Relaxed structures from a DFT study of Hf(MeCp)2Me(OMe) adsorbed on bare Cu2O(111)

They can include metastable forms and reference structures, such as a clean host or a free molecule. Learned potentials proposed many of the starting structures, and made any amorphous part.

A slab (C14Cu64H20HfO33), relaxed in r2SCAN+rVV10 with the first 48 atoms held:
132
Lattice="11.9648 0 0 -5.9824 10.3618 0 0 0 33" pbc="T T F"
O 3.5 1.739 5
O 9.482 1.739 5
O 0.509 6.92 5
O 6.491 6.92 5
Cu -1.04 2.603 5.627
Cu 4.942 2.603 5.627
Cu -4.031 7.784 5.627
Cu 1.951 7.784 5.627
Cu 3.378 0.077 5.687
Cu 9.361 0.077 5.687
Cu 2.124 2.662 5.716
Cu 8.107 2.662 5.716
Cu 0.387 5.258 5.687
Cu 6.369 5.258 5.687
Cu -0.867 7.843 5.716
Cu 5.116 7.843 5.716
O 0.505 3.472 6.111
O 6.487 3.472 6.111
O -2.486 8.653 6.111
O 3.496 8.653 6.111
Cu -2.011 4.684 6.224
Cu 3.971 4.684 6.224
Cu -5.002 9.865 6.224
Cu 0.98 9.865 6.224
O -0.15 0.395 7.472
O 5.833 0.395 7.472
O -3.141 5.576 7.472
O 2.841 5.576 7.472
Cu 0.05 3.676 7.914
Cu 6.032 3.676 7.914
Cu -2.941 8.857 7.914
Cu 3.041 8.857 7.914
Cu 1.334 1.229 8.211
Cu 4.325 1.218 8.158
Cu 7.316 1.229 8.211
Cu 10.307 1.218 8.158
Cu -1.658 6.41 8.211
Cu 1.334 6.399 8.158
Cu 4.325 6.41 8.211
Cu 7.316 6.399 8.158
Cu 2.772 3.872 8.253
Cu 8.754 3.872 8.253
Cu -0.219 9.053 8.253
Cu 5.763 9.053 8.253
O 2.842 2.11 8.836
O 8.824 2.11 8.836
O -0.149 7.291 8.836
O 5.833 7.291 8.836
O 5.77 3.743 9.749
O -0.191 3.985 9.737
O -3.328 8.952 9.726
O 2.789 8.992 9.755
Cu 1.227 9.828 10.315
Cu -4.753 9.971 10.33
Cu 5.712 2.007 10.396
Cu 4.298 4.631 10.435
Cu 7.26 4.614 10.43
Cu -1.819 9.766 10.432
Cu 4.264 9.945 10.357
Cu -0.19 2.283 10.47
Cu -1.692 4.761 10.498
Cu 1.323 4.767 10.474
Cu -3.268 7.254 10.465
Cu 2.848 7.284 10.477
Cu 2.716 1.972 10.658
Cu 8.956 2.046 10.665
Cu 5.788 7.053 10.662
Cu -0.143 7.403 10.659
O 5.673 0.272 11.028
O -0.252 0.525 11.005
O 8.714 5.528 11.132
O 2.858 5.555 11.144
O 2.587 1.853 12.488
O 9.146 1.988 12.501
O 5.751 6.755 12.494
O -0.107 7.548 12.489
Cu 5.898 9.758 12.512
Cu 6.717 0.318 12.61
Cu -0.071 5.688 12.62
Cu -1.403 3.193 12.71
Cu -1.817 8.214 12.74
Cu 2.457 0.043 12.838
Cu 4.265 2.599 12.769
Cu 7.432 2.629 12.829
Cu 1.182 3.024 12.761
Cu 5.802 4.94 12.848
Cu 3.16 5.061 12.944
Cu 4.376 7.893 12.95
Cu 1.511 8.336 12.887
Cu 9.124 0.204 12.97
Cu 8.615 5.13 12.957
Cu 7.205 7.782 12.969
O 5.833 3.215 13.418
O -3.359 8.747 13.527
O 3.056 8.896 13.647
O -0.05 4.126 13.653
H 2.199 5.828 14.299
H 2.681 3.989 14.467
H -1.432 6.245 14.498
H 9.321 3.617 14.651
C 8.949 4.633 14.815
C 2.43 4.951 14.954
C -2.104 5.739 15.205
H -0.939 1.819 15.603
Hf 0.195 4.796 15.628
H 7.01 4.036 15.729
C 7.808 4.764 15.674
H 3.196 5.228 15.677
H -2.465 8.61 15.793
H 0.747 8.607 15.921
H 2.261 7.691 15.97
H 1.693 2.036 16.061
C -2.796 6.54 16.136
O 0.538 6.588 16.229
C -0.472 2.465 16.334
C 7.941 5.911 16.439
C 1.26 7.77 16.41
C 0.911 2.585 16.567
C -2.39 7.888 16.614
H -1.357 7.887 16.965
H 7.212 6.296 17.141
C -1.138 3.391 17.179
H 9.761 3.57 17.219
H -3.041 8.23 17.42
H 1.359 8 17.476
C 1.099 3.571 17.576
H 2.051 3.903 17.965
C -0.168 4.057 17.973
H -1.341 5.671 18.751
C -0.45 5.096 19.009
H 0.385 5.789 19.113
H -0.624 4.63 19.983

A slab (C14Cu64H20HfO33), relaxed in r2SCAN+rVV10 with the first 48 atoms held:
132
Lattice="11.9648 0 0 -5.9824 10.3618 0 0 0 33" pbc="T T F"
O 3.5 1.739 5
O 9.482 1.739 5
O 0.509 6.92 5
O 6.491 6.92 5
Cu -1.04 2.603 5.627
Cu 4.942 2.603 5.627
Cu -4.031 7.784 5.627
Cu 1.951 7.784 5.627
Cu 3.378 0.077 5.687
Cu 9.361 0.077 5.687
Cu 2.124 2.662 5.716
Cu 8.107 2.662 5.716
Cu 0.387 5.258 5.687
Cu 6.369 5.258 5.687
Cu -0.867 7.843 5.716
Cu 5.116 7.843 5.716
O 0.505 3.472 6.111
O 6.487 3.472 6.111
O -2.486 8.653 6.111
O 3.496 8.653 6.111
Cu -2.011 4.684 6.224
Cu 3.971 4.684 6.224
Cu -5.002 9.865 6.224
Cu 0.98 9.865 6.224
O -0.15 0.395 7.472
O 5.833 0.395 7.472
O -3.141 5.576 7.472
O 2.841 5.576 7.472
Cu 0.05 3.676 7.914
Cu 6.032 3.676 7.914
Cu -2.941 8.857 7.914
Cu 3.041 8.857 7.914
Cu 1.334 1.229 8.211
Cu 4.325 1.218 8.158
Cu 7.316 1.229 8.211
Cu 10.307 1.218 8.158
Cu -1.658 6.41 8.211
Cu 1.334 6.399 8.158
Cu 4.325 6.41 8.211
Cu 7.316 6.399 8.158
Cu 2.772 3.872 8.253
Cu 8.754 3.872 8.253
Cu -0.219 9.053 8.253
Cu 5.763 9.053 8.253
O 2.842 2.11 8.836
O 8.824 2.11 8.836
O -0.149 7.291 8.836
O 5.833 7.291 8.836
O -0.461 3.852 9.701
O 5.778 3.94 9.745
O -3.204 9.027 9.752
O 2.884 8.969 9.758
Cu 5.837 2.153 10.267
Cu 2.718 7.2 10.296
Cu -0.331 2.141 10.429
Cu 1.048 4.683 10.408
Cu 4.2 4.692 10.369
Cu -1.653 9.859 10.35
Cu 1.415 9.865 10.427
Cu -1.873 4.768 10.505
Cu -3.185 7.345 10.549
Cu -4.665 9.927 10.469
Cu 4.34 9.879 10.456
Cu 8.608 2.095 10.649
Cu 7.231 4.796 10.551
Cu 2.657 2.198 10.658
Cu -0.064 7.364 10.657
Cu 5.975 7.39 10.666
O 5.862 0.388 10.905
O 2.623 5.456 10.986
O -0.184 0.428 11.15
O 8.685 5.662 11.345
Cu 5.11 1.124 12.469
O 8.354 2.095 12.47
O 2.424 2.373 12.482
Cu 0.763 3.223 12.533
Cu 3.4 6.282 12.506
O 0.105 7.44 12.479
O 6.152 7.488 12.509
Cu -0.241 5.632 12.724
Cu 8.776 0.324 12.784
Cu 6.786 3.026 12.763
Cu 9.875 3.102 12.753
Cu 5.76 5.717 12.834
Cu 1.747 8.2 12.845
Cu -1.435 8.437 12.776
Cu 2.787 0.606 12.875
Cu 3.996 3.238 12.863
Cu -4.273 8.416 12.876
Cu -0.353 0.78 12.979
Cu 4.588 8.31 13.001
Cu -2.734 5.766 13.129
O -0.656 3.977 13.517
O 5.469 4.057 13.461
O -2.842 9.324 13.497
O 3.111 9.11 13.615
H 0.54 1.864 14.271
H 1.906 5.041 14.39
H 10.692 1.353 14.479
C -0.305 1.646 14.948
H 7.566 5.082 14.863
O -1.965 5.716 14.874
H 0.154 7.444 15.005
H 8.42 1.968 15.219
H -2.141 7.757 15.223
C 1.492 4.831 15.37
H 6.471 3.945 15.61
H -0.003 0.887 15.671
H 2.052 2.705 15.69
Hf -0.948 3.878 15.66
C -2.357 6.803 15.712
C 7.31 4.608 15.82
H 1.722 7.652 15.77
H -3.427 6.773 15.927
C 0.721 7.234 15.915
C 8.85 2.551 16.024
C 1.564 3.598 16.049
C 0.826 5.771 16.19
C 8.446 3.847 16.402
H 6.968 5.388 16.5
H -1.816 6.765 16.66
H 0.25 7.766 16.741
H 10.227 1.095 17.008
C 9.799 2.082 16.98
C 0.908 3.748 17.288
C 0.435 5.087 17.367
C 9.233 4.222 17.519
C 10.018 3.109 17.906
H 0.824 2.989 18.048
H -2.813 5.157 18.053
H -0.071 5.535 18.209
H -1.297 3.066 18.764

A slab (C14Cu64H20HfO33), relaxed in r2SCAN+rVV10 with the first 48 atoms held:
132
Lattice="11.9648 0 0 -5.9824 10.3618 0 0 0 33" pbc="T T F"
O 3.5 1.739 5
O 9.482 1.739 5
O 0.509 6.92 5
O 6.491 6.92 5
Cu -1.04 2.603 5.627
Cu 4.942 2.603 5.627
Cu -4.031 7.784 5.627
Cu 1.951 7.784 5.627
Cu 3.378 0.077 5.687
Cu 9.361 0.077 5.687
Cu 2.124 2.662 5.716
Cu 8.107 2.662 5.716
Cu 0.387 5.258 5.687
Cu 6.369 5.258 5.687
Cu -0.867 7.843 5.716
Cu 5.116 7.843 5.716
O 0.505 3.472 6.111
O 6.487 3.472 6.111
O -2.486 8.653 6.111
O 3.496 8.653 6.111
Cu -2.011 4.684 6.224
Cu 3.971 4.684 6.224
Cu -5.002 9.865 6.224
Cu 0.98 9.865 6.224
O -0.15 0.395 7.472
O 5.833 0.395 7.472
O -3.141 5.576 7.472
O 2.841 5.576 7.472
Cu 0.05 3.676 7.914
Cu 6.032 3.676 7.914
Cu -2.941 8.857 7.914
Cu 3.041 8.857 7.914
Cu 1.334 1.229 8.211
Cu 4.325 1.218 8.158
Cu 7.316 1.229 8.211
Cu 10.307 1.218 8.158
Cu -1.658 6.41 8.211
Cu 1.334 6.399 8.158
Cu 4.325 6.41 8.211
Cu 7.316 6.399 8.158
Cu 2.772 3.872 8.253
Cu 8.754 3.872 8.253
Cu -0.219 9.053 8.253
Cu 5.763 9.053 8.253
O 2.842 2.11 8.836
O 8.824 2.11 8.836
O -0.149 7.291 8.836
O 5.833 7.291 8.836
O -0.38 3.768 9.715
O 5.768 3.921 9.744
O -3.188 9.073 9.743
O 2.839 8.993 9.76
Cu 4.189 4.688 10.344
Cu 5.804 2.194 10.407
Cu 1.12 4.613 10.396
Cu -1.788 4.738 10.435
Cu 7.257 4.783 10.442
Cu 2.717 7.252 10.388
Cu 1.347 9.871 10.409
Cu -0.247 2.078 10.467
Cu -3.156 7.407 10.549
Cu -4.621 9.922 10.541
Cu -1.694 9.916 10.45
Cu 4.332 9.854 10.46
Cu 5.935 7.353 10.648
Cu 8.725 2.014 10.654
Cu 2.839 2.149 10.676
Cu -0.219 7.259 10.674
O 5.829 0.434 10.964
O 2.625 5.494 10.967
O -0.167 0.368 11.185
O -3.233 5.665 11.152
O 8.625 1.933 12.486
O 2.861 2.243 12.513
O -0.256 7.228 12.512
O 6.071 7.44 12.468
Cu 3.552 5.776 12.588
Cu 3.131 0.359 12.69
Cu 1.197 3.024 12.704
Cu -0.344 5.399 12.746
Cu -1.681 8.481 12.69
Cu 8.746 0.112 12.814
Cu 5.841 0.338 12.824
Cu 10.175 2.877 12.776
Cu 7.195 3.049 12.84
Cu 1.417 7.98 12.796
Cu 4.361 3.276 12.869
Cu 8.885 5.147 12.949
Cu 5.939 5.663 12.93
Cu 4.397 8.108 12.861
Cu -4.386 8.436 12.862
Cu 11.389 0.293 12.999
O -0.324 3.712 13.411
O 2.871 8.798 13.505
O 5.855 4.003 13.601
O -3.04 9.201 13.906
H 8.031 5.814 14.495
H -0.581 1.382 14.614
H 5.442 9.857 14.616
C 5.984 0.33 14.709
H 2.202 1.566 14.738
H -2.327 4.884 14.703
H -0.93 7.365 14.864
H 6.413 1.281 15.052
H 0.651 9.878 15.05
H 5.008 0.217 15.186
C 11.468 0.452 15.217
C 8.802 5.421 15.208
H 4.889 7.181 15.314
O 6.78 7.951 15.506
C 1.986 1.067 15.674
H 10.56 0.402 15.82
H 8.271 4.668 15.792
C -1.527 7.377 15.767
Hf -3.532 8.927 15.865
C 0.749 0.492 16.034
C 5.726 7.195 16.025
C -2.614 6.522 16.052
H 6.031 6.155 16.202
C 2.894 0.891 16.746
H 3.912 1.248 16.779
C -1.344 8.253 16.867
H -0.578 9.009 16.947
H 5.36 7.616 16.971
C -3.107 6.875 17.336
C -5.086 10.31 17.338
C 2.207 0.219 17.783
H 8.019 6.409 17.833
C -2.312 7.921 17.844
H 6.107 9.795 17.893
H -2.412 8.371 18.818
H -3.375 10.338 18.753

A slab (C14Cu64H20HfO33), relaxed in r2SCAN+rVV10 with the first 48 atoms held:
132
Lattice="11.9648 0 0 -5.9824 10.3618 0 0 0 33" pbc="T T F"
O 3.5 1.739 5
O 9.482 1.739 5
O 0.509 6.92 5
O 6.491 6.92 5
Cu -1.04 2.603 5.627
Cu 4.942 2.603 5.627
Cu -4.031 7.784 5.627
Cu 1.951 7.784 5.627
Cu 3.378 0.077 5.687
Cu 9.361 0.077 5.687
Cu 2.124 2.662 5.716
Cu 8.107 2.662 5.716
Cu 0.387 5.258 5.687
Cu 6.369 5.258 5.687
Cu -0.867 7.843 5.716
Cu 5.116 7.843 5.716
O 0.505 3.472 6.111
O 6.487 3.472 6.111
O -2.486 8.653 6.111
O 3.496 8.653 6.111
Cu -2.011 4.684 6.224
Cu 3.971 4.684 6.224
Cu -5.002 9.865 6.224
Cu 0.98 9.865 6.224
O -0.15 0.395 7.472
O 5.833 0.395 7.472
O -3.141 5.576 7.472
O 2.841 5.576 7.472
Cu 0.05 3.676 7.914
Cu 6.032 3.676 7.914
Cu -2.941 8.857 7.914
Cu 3.041 8.857 7.914
Cu 1.334 1.229 8.211
Cu 4.325 1.218 8.158
Cu 7.316 1.229 8.211
Cu 10.307 1.218 8.158
Cu -1.658 6.41 8.211
Cu 1.334 6.399 8.158
Cu 4.325 6.41 8.211
Cu 7.316 6.399 8.158
Cu 2.772 3.872 8.253
Cu 8.754 3.872 8.253
Cu -0.219 9.053 8.253
Cu 5.763 9.053 8.253
O 2.842 2.11 8.836
O 8.824 2.11 8.836
O -0.149 7.291 8.836
O 5.833 7.291 8.836
O -0.255 3.712 9.747
O 5.813 3.997 9.729
O 2.751 8.969 9.745
O -3.178 9.08 9.746
Cu 4.202 4.693 10.319
Cu -4.76 9.883 10.307
Cu 1.295 9.971 10.325
Cu 5.851 2.292 10.446
Cu 7.334 4.801 10.431
Cu 2.708 7.228 10.39
Cu -3.103 7.36 10.43
Cu -1.681 9.992 10.363
Cu -0.272 2.028 10.501
Cu -1.666 4.638 10.502
Cu 1.209 4.565 10.482
Cu 4.238 9.808 10.474
Cu 8.763 2.046 10.672
Cu 2.981 2.175 10.657
Cu -0.093 7.129 10.666
Cu 6.014 7.424 10.668
O 5.79 0.537 10.993
O 2.679 5.495 11.058
O -3.104 5.632 11.076
O 11.7 0.312 11.165
O 8.711 1.975 12.509
O 3.175 2.279 12.482
Cu 3.875 5.879 12.473
O 0.007 6.937 12.502
O 6.269 7.664 12.497
Cu 0.982 0.409 12.583
Cu 0.18 9.947 12.582
Cu -1.676 3.006 12.692
Cu 8.662 0.134 12.765
Cu 7.312 3.147 12.799
Cu 4.618 3.38 12.826
Cu -0.248 5.104 12.78
Cu 4.532 8.22 12.82
Cu 1.457 2.848 12.875
Cu -2.98 5.603 12.946
Cu 1.515 7.939 12.873
Cu -4.099 8.483 12.944
Cu 3.322 0.499 12.959
Cu 6.186 5.88 12.977
Cu -1.351 8.098 12.965
O 2.962 8.837 13.459
O 6.041 4.192 13.572
O -0.098 3.455 13.713
O -2.595 9.203 13.663
H 10.939 0.507 14.171
H 2.525 5.397 14.17
C -3.06 5.691 14.837
H 9.187 2.356 15.051
H 7.867 5.88 15.139
H -0.135 6.126 15.106
C 10.899 0.919 15.174
C 2.763 5.556 15.237
H 3.999 2.601 15.301
H 9.199 4.74 15.294
H -2.442 6.49 15.261
H 2.997 6.619 15.35
H -4.585 9.892 15.278
H 3.603 0.884 15.542
O 1.993 2.158 15.484
H 3.662 4.981 15.463
C 9.969 1.893 15.637
Hf 0.264 3.013 15.725
C 3.325 1.907 15.823
C 0.257 5.537 15.925
C 1.612 5.165 16.101
C -0.237 0.532 16.248
C -5.153 9.856 16.212
H 6.371 8.858 16.29
H 3.485 2.017 16.902
C 10.243 2.132 16.994
C -0.501 5.018 16.999
H -4.447 9.978 17.035
H -1.56 5.155 17.141
C 1.681 4.41 17.299
C -0.612 1.321 17.363
H 9.711 2.816 17.636
H 2.58 3.969 17.703
C 0.389 4.322 17.855
H -0.159 1.267 18.343
H 0.123 3.814 18.769

A slab (C14Cu64H20HfO33), relaxed in r2SCAN+rVV10 with the first 48 atoms held:
132
Lattice="11.9648 0 0 -5.9824 10.3618 0 0 0 33" pbc="T T F"
O 3.5 1.739 5
O 9.482 1.739 5
O 0.509 6.92 5
O 6.491 6.92 5
Cu -1.04 2.603 5.627
Cu 4.942 2.603 5.627
Cu -4.031 7.784 5.627
Cu 1.951 7.784 5.627
Cu 3.378 0.077 5.687
Cu 9.361 0.077 5.687
Cu 2.124 2.662 5.716
Cu 8.107 2.662 5.716
Cu 0.387 5.258 5.687
Cu 6.369 5.258 5.687
Cu -0.867 7.843 5.716
Cu 5.116 7.843 5.716
O 0.505 3.472 6.111
O 6.487 3.472 6.111
O -2.486 8.653 6.111
O 3.496 8.653 6.111
Cu -2.011 4.684 6.224
Cu 3.971 4.684 6.224
Cu -5.002 9.865 6.224
Cu 0.98 9.865 6.224
O -0.15 0.395 7.472
O 5.833 0.395 7.472
O -3.141 5.576 7.472
O 2.841 5.576 7.472
Cu 0.05 3.676 7.914
Cu 6.032 3.676 7.914
Cu -2.941 8.857 7.914
Cu 3.041 8.857 7.914
Cu 1.334 1.229 8.211
Cu 4.325 1.218 8.158
Cu 7.316 1.229 8.211
Cu 10.307 1.218 8.158
Cu -1.658 6.41 8.211
Cu 1.334 6.399 8.158
Cu 4.325 6.41 8.211
Cu 7.316 6.399 8.158
Cu 2.772 3.872 8.253
Cu 8.754 3.872 8.253
Cu -0.219 9.053 8.253
Cu 5.763 9.053 8.253
O 2.842 2.11 8.836
O 8.824 2.11 8.836
O -0.149 7.291 8.836
O 5.833 7.291 8.836
O -0.333 3.74 9.731
O 5.777 3.966 9.728
O -3.134 9.027 9.755
O 2.771 8.98 9.754
Cu 2.687 7.221 10.344
Cu 1.299 9.958 10.32
Cu 5.808 2.252 10.44
Cu 4.198 4.691 10.381
Cu -3.129 7.309 10.449
Cu 4.277 9.827 10.428
Cu -4.626 9.879 10.442
Cu -1.667 9.967 10.401
Cu -0.247 2.054 10.497
Cu 1.139 4.565 10.483
Cu -1.722 4.662 10.515
Cu 7.295 4.755 10.454
Cu -0.072 7.193 10.647
Cu 8.79 2.029 10.671
Cu 2.839 2.16 10.674
Cu 5.959 7.397 10.664
O 5.808 0.507 11.026
O 2.634 5.479 11.023
O 11.774 0.305 11.076
O -3.168 5.592 11.167
O 8.755 1.947 12.512
O 2.851 2.264 12.508
Cu 3.568 6.147 12.508
O 0.058 7.077 12.465
O 6.134 7.55 12.501
Cu 0.324 9.996 12.63
Cu 1.051 2.838 12.665
Cu 7.259 3.019 12.699
Cu 4.418 3.246 12.713
Cu 3.069 0.449 12.8
Cu -1.558 2.78 12.823
Cu -0.268 5.287 12.803
Cu 5.963 5.746 12.824
Cu 8.76 0.146 12.944
Cu -0.129 0.343 12.945
Cu -1.378 8.158 12.877
Cu -4.202 8.344 12.87
Cu -2.978 5.983 12.982
Cu 1.594 7.961 12.986
Cu 4.514 8.265 13.033
O 5.918 4.036 13.365
O -2.722 9.158 13.52
O 2.959 8.876 13.723
O -0.243 3.716 13.816
H 2.832 4.43 14.326
H 7.998 5.087 14.565
H -2.543 6.309 14.664
C -0.078 0.21 14.836
H 1.984 2 15.116
H 9.243 2.748 15.08
C 8.687 5.647 15.222
H 5.105 9.921 15.213
H -5.099 10.164 15.175
H -0.208 1.191 15.303
C 2.463 4.174 15.314
H 0.366 8.293 15.408
O -0.035 6.279 15.461
H 2.595 6.989 15.477
C 2.026 2.888 15.731
Hf -0.01 4.353 15.768
H 8.078 6.366 15.771
H -1.311 7.873 15.796
C 9.62 3.324 15.916
C -0.265 7.571 15.942
C -2.534 4.71 16.112
C 2.386 5.062 16.409
C 2.839 6.48 16.413
H 3.926 6.521 16.525
C -1.578 2.817 16.989
H -0.03 7.645 17.011
H 10.674 1.786 17.126
C 1.628 2.988 17.076
H 2.398 7.045 17.235
C -1.886 5.058 17.327
C 1.826 4.339 17.488
H 1.24 2.184 17.682
H -1.838 6.051 17.749
C -1.308 3.894 17.871
H 1.63 4.741 18.472
H -0.758 3.832 18.796
